Relaxed structures from a DFT study of these cases:
- MoOF4 adsorbed on amorphous Al2O3 with 7.2 OH per nm²
- the reaction O-H* + MoOF4 → O-MoOF3* + HF on amorphous Al2O3 with 7.2 OH per nm²
- the reaction MoOF4 → MoOF3* + F* (with one of the surface's OH pulled off it and onto the Mo) on amorphous Al2O3 with 7.2 OH per nm²

They can include metastable forms and reference structures, such as a clean host or a free molecule. Learned potentials proposed many of the starting structures, and made any amorphous part.

A slab (Al36F4H14MoO62), relaxed in r2SCAN+rVV10 with the first 52 atoms held:
117
Lattice="10.3634 0 0 -0.0736 10.699 0 0 0 30" pbc="T T F"
H 0.559 4.656 6
H 9.607 0.713 6.198
H 5.632 10.403 6.731
O 0.467 5.129 6.828
O 9.748 10.666 6.761
H 9.216 6.821 7.071
O 5.081 10.394 7.52
H 5.85 3.325 7.611
H 1.074 0.032 7.696
O 8.667 6.339 7.703
O 9.895 2.857 7.856
O 7.309 9.059 7.923
O 7.394 1.112 8.008
O 5.21 2.731 8.013
O 2.407 3.369 8.13
Al 9.449 4.684 8.081
Al 1.776 5.05 8.104
O 2.843 6.349 8.106
Al 8.641 10.293 8.097
O 1.708 0.529 8.281
Al 1.059 2.227 8.485
Al 5.694 1.061 8.626
O 7.882 4.029 8.639
O 9.609 8.793 8.656
Al 8.473 2.212 8.85
Al 5.698 9.097 8.78
Al 8.071 7.672 8.858
O 3.776 9.044 9.201
Al 3.864 3.176 9.336
O 0.419 4.942 9.326
O 9.387 0.712 9.424
Al 3.141 7.388 9.432
O 4.031 1.361 9.509
O 6.329 7.542 9.528
Al 2.936 10.63 9.5
O 5.972 10.427 9.972
Al 6.879 4.149 10.114
O 0.801 2.328 10.245
O 5.134 4.168 10.174
Al 10.305 8.272 10.16
O 1.593 7.613 10.329
O 9.011 7.104 10.36
O 7.605 2.534 10.503
O 2.728 4.054 10.619
Al 0.226 0.58 10.739
O 4.096 6.629 10.674
Al 0.954 4.024 10.782
O 1.936 10.629 10.955
O 7.274 5.504 11.122
Al 5.875 6.843 11.183
O 9.971 9.604 11.252
Al 4.009 4.947 11.604
Al 5.899 10.117 11.638
Al 8.895 5.94 11.708
O 10.062 4.552 11.962
Al 8.016 1.818 12.09
Al 1.977 7.262 12.083
O 9.747 1.338 12.199
O 6.376 8.441 12.189
O 4.389 10.525 12.473
O 6.901 0.545 12.572
O 2.478 5.651 12.579
O 5.23 5.976 12.628
O 0.248 7.41 12.656
Al 2.555 10.393 12.69
O 4.505 3.573 12.774
Al 10.09 9.116 12.895
O 2.722 8.526 13.06
O 7.627 3.117 13.193
O 2.301 1.433 13.307
O 8.609 5.914 13.527
O 0.875 10.224 13.517
Al 0.404 1.201 13.692
Al 3.481 2.59 13.833
Al 6.001 3.327 13.781
Al 9.688 4.373 13.82
Al 7.052 8.495 13.872
Al 5.308 0.222 14.028
O 8.804 8.616 13.963
O 0.295 2.91 14.339
Al 2.268 5.365 14.324
Al 5.118 6.145 14.333
O 5.058 1.902 14.483
Al 9.948 7.052 14.481
O 0.551 5.535 14.551
H 1.246 3.246 14.668
O 2.604 3.74 14.796
O 6.486 7.137 14.814
O 6.574 9.978 14.775
O 9.365 0.901 14.866
O 6.038 4.709 14.919
O 3.478 6.598 14.9
Al 2.811 8.372 14.933
O 3.802 10.009 14.868
Al 7.633 5.609 15.102
O 0.945 8.098 15.181
O 8.672 4.122 15.374
Al 8.005 10.657 15.61
Al 9.174 2.474 15.805
H 3.792 10.348 15.791
H 0.694 8.685 15.911
O 8.842 6.719 15.952
O 7.612 1.55 16.351
H 8.553 7.527 16.404
O 2.965 8.577 16.742
F 8.503 9.467 16.681
O 1.295 10.696 16.803
H 0.821 0.845 16.942
H 6.924 1.762 16.983
O 10.321 2.183 17.088
H 3.067 7.768 17.249
F 3.961 0.376 17.28
H 0.261 2.804 17.75
Mo 2.417 10.238 18.227
F 1.266 8.926 18.867
F 3.787 9.349 19.152
O 2.132 0.802 19.252

A slab (Al36F4H14MoO62), relaxed in r2SCAN+rVV10 with the first 52 atoms held:
117
Lattice="10.3634 0 0 -0.0736 10.699 0 0 0 30" pbc="T T F"
H 0.559 4.656 6
H 9.607 0.713 6.198
H 5.632 10.403 6.731
O 0.467 5.129 6.828
O 9.748 10.666 6.761
H 9.216 6.821 7.071
O 5.081 10.394 7.52
H 5.85 3.325 7.611
H 1.074 0.032 7.696
O 8.667 6.339 7.703
O 9.895 2.857 7.856
O 7.309 9.059 7.923
O 7.394 1.112 8.008
O 5.21 2.731 8.013
O 2.407 3.369 8.13
Al 9.449 4.684 8.081
Al 1.776 5.05 8.104
O 2.843 6.349 8.106
Al 8.641 10.293 8.097
O 1.708 0.529 8.281
Al 1.059 2.227 8.485
Al 5.694 1.061 8.626
O 7.882 4.029 8.639
O 9.609 8.793 8.656
Al 8.473 2.212 8.85
Al 5.698 9.097 8.78
Al 8.071 7.672 8.858
O 3.776 9.044 9.201
Al 3.864 3.176 9.336
O 0.419 4.942 9.326
O 9.387 0.712 9.424
Al 3.141 7.388 9.432
O 4.031 1.361 9.509
O 6.329 7.542 9.528
Al 2.936 10.63 9.5
O 5.972 10.427 9.972
Al 6.879 4.149 10.114
O 0.801 2.328 10.245
O 5.134 4.168 10.174
Al 10.305 8.272 10.16
O 1.593 7.613 10.329
O 9.011 7.104 10.36
O 7.605 2.534 10.503
O 2.728 4.054 10.619
Al 0.226 0.58 10.739
O 4.096 6.629 10.674
Al 0.954 4.024 10.782
O 1.936 10.629 10.955
O 7.274 5.504 11.122
Al 5.875 6.843 11.183
O 9.971 9.604 11.252
Al 4.009 4.947 11.604
Al 5.886 10.102 11.64
Al 8.886 5.926 11.724
O 10.066 4.553 11.954
Al 8.021 1.826 12.089
Al 2.002 7.274 12.074
O 9.733 1.296 12.22
O 6.383 8.444 12.197
O 4.394 10.516 12.544
O 6.853 0.578 12.568
O 2.492 5.656 12.572
O 5.237 5.981 12.62
O 0.304 7.446 12.667
Al 2.551 10.41 12.67
O 4.493 3.605 12.788
Al 10.11 9.144 12.9
O 2.772 8.538 13.062
O 7.627 3.131 13.167
O 2.329 1.43 13.316
O 8.628 5.938 13.533
O 0.915 10.234 13.515
Al 0.389 1.217 13.747
Al 3.522 2.558 13.795
Al 6.029 3.375 13.777
Al 9.67 4.348 13.849
Al 7.094 8.482 13.886
Al 5.46 0.279 13.992
O 8.839 8.626 13.954
Al 2.264 5.391 14.304
Al 5.169 6.154 14.324
O 0.209 2.882 14.364
Al 9.961 7.03 14.426
O 5.087 1.926 14.454
O 0.569 5.515 14.539
O 2.594 3.713 14.806
O 6.505 7.153 14.845
O 6.648 9.988 14.752
H 1.638 3.34 14.865
O 6.009 4.71 14.93
O 3.511 6.571 14.876
Al 2.842 8.31 14.885
O 9.489 0.797 15.005
O 3.967 9.934 15.099
O 1.019 8.054 15.165
Al 7.637 5.638 15.331
O 8.65 4.146 15.374
Al 8.06 10.627 15.688
Al 9.259 2.505 15.805
O 8.957 6.813 15.942
H 0.828 8.263 16.088
O 7.606 1.567 16.249
H 8.681 7.674 16.331
F 2.265 0.38 16.637
F 2.93 8.436 16.672
H 6.823 1.792 16.756
O 8.41 9.376 16.846
Mo 3.896 10.357 16.967
O 4.848 1.082 17.077
O 7.102 5.495 17.236
O 10.105 2.664 17.294
H 6.453 4.794 17.369
F 5.339 9.228 17.351
H 7.728 9.227 17.506
H 0.197 1.925 17.694
H 7.894 5.258 17.74
F 3.288 10.069 18.689

A slab (Al36H14O61), relaxed in r2SCAN+rVV10 with the first 52 atoms held:
111
Lattice="10.3634 0 0 -0.0736 10.699 0 0 0 30" pbc="T T F"
H 0.559 4.656 6
H 9.607 0.713 6.198
H 5.632 10.403 6.731
O 0.467 5.129 6.828
O 9.748 10.666 6.761
H 9.216 6.821 7.071
O 5.081 10.394 7.52
H 5.85 3.325 7.611
H 1.074 0.032 7.696
O 8.667 6.339 7.703
O 9.895 2.857 7.856
O 7.309 9.059 7.923
O 7.394 1.112 8.008
O 5.21 2.731 8.013
O 2.407 3.369 8.13
Al 9.449 4.684 8.081
Al 1.776 5.05 8.104
O 2.843 6.349 8.106
Al 8.641 10.293 8.097
O 1.708 0.529 8.281
Al 1.059 2.227 8.485
Al 5.694 1.061 8.626
O 7.882 4.029 8.639
O 9.609 8.793 8.656
Al 8.473 2.212 8.85
Al 5.698 9.097 8.78
Al 8.071 7.672 8.858
O 3.776 9.044 9.201
Al 3.864 3.176 9.336
O 0.419 4.942 9.326
O 9.387 0.712 9.424
Al 3.141 7.388 9.432
O 4.031 1.361 9.509
O 6.329 7.542 9.528
Al 2.936 10.63 9.5
O 5.972 10.427 9.972
Al 6.879 4.149 10.114
O 0.801 2.328 10.245
O 5.134 4.168 10.174
Al 10.305 8.272 10.16
O 1.593 7.613 10.329
O 9.011 7.104 10.36
O 7.605 2.534 10.503
O 2.728 4.054 10.619
Al 0.226 0.58 10.739
O 4.096 6.629 10.674
Al 0.954 4.024 10.782
O 1.936 10.629 10.955
O 7.274 5.504 11.122
Al 5.875 6.843 11.183
O 9.971 9.604 11.252
Al 4.009 4.947 11.604
Al 8.877 5.935 11.727
Al 5.958 10.141 11.685
O 10.093 4.586 11.978
Al 1.969 7.25 12.041
Al 8.09 1.77 12.056
O 9.843 1.366 12.21
O 6.339 8.402 12.199
O 7.312 0.288 12.404
O 2.49 5.654 12.589
O 5.226 5.948 12.615
O 4.462 10.583 12.621
O 0.3 7.487 12.718
Al 2.576 10.414 12.653
O 4.494 3.553 12.812
O 2.789 8.538 12.897
Al 10.073 9.191 12.899
O 7.567 2.983 13.193
O 2.323 1.433 13.322
O 8.665 5.969 13.545
O 0.925 10.222 13.542
Al 0.439 1.248 13.725
Al 3.515 2.542 13.835
Al 6.001 3.282 13.806
Al 7.068 8.533 13.849
Al 9.766 4.417 13.865
O 8.831 8.698 14.02
Al 2.307 5.406 14.323
Al 5.19 6.151 14.311
Al 5.029 0.042 14.372
O 0.272 2.926 14.382
Al 10 7.096 14.48
O 5.016 1.842 14.586
O 0.622 5.592 14.593
Al 2.865 8.355 14.675
O 2.606 3.73 14.83
O 6.53 7.154 14.811
O 6.54 10.007 14.752
H 1.622 3.365 14.851
O 6.018 4.688 14.914
O 3.525 6.632 14.885
O 9.504 0.847 14.966
O 3.709 9.777 15.119
O 8.677 4.169 15.322
Al 7.659 5.66 15.268
O 1.143 8.111 15.283
Al 8.025 10.665 15.55
H 0.816 8.913 15.712
Al 9.247 2.525 15.752
O 8.964 6.834 15.954
O 7.591 1.582 16.233
H 6.689 1.899 16.3
H 8.667 7.684 16.347
O 8.474 9.464 16.745
O 7.153 5.442 17.201
O 10.042 2.687 17.28
H 6.56 4.684 17.263
H 7.983 5.182 17.629
H 8.252 9.612 17.664
H 10.266 1.917 17.799
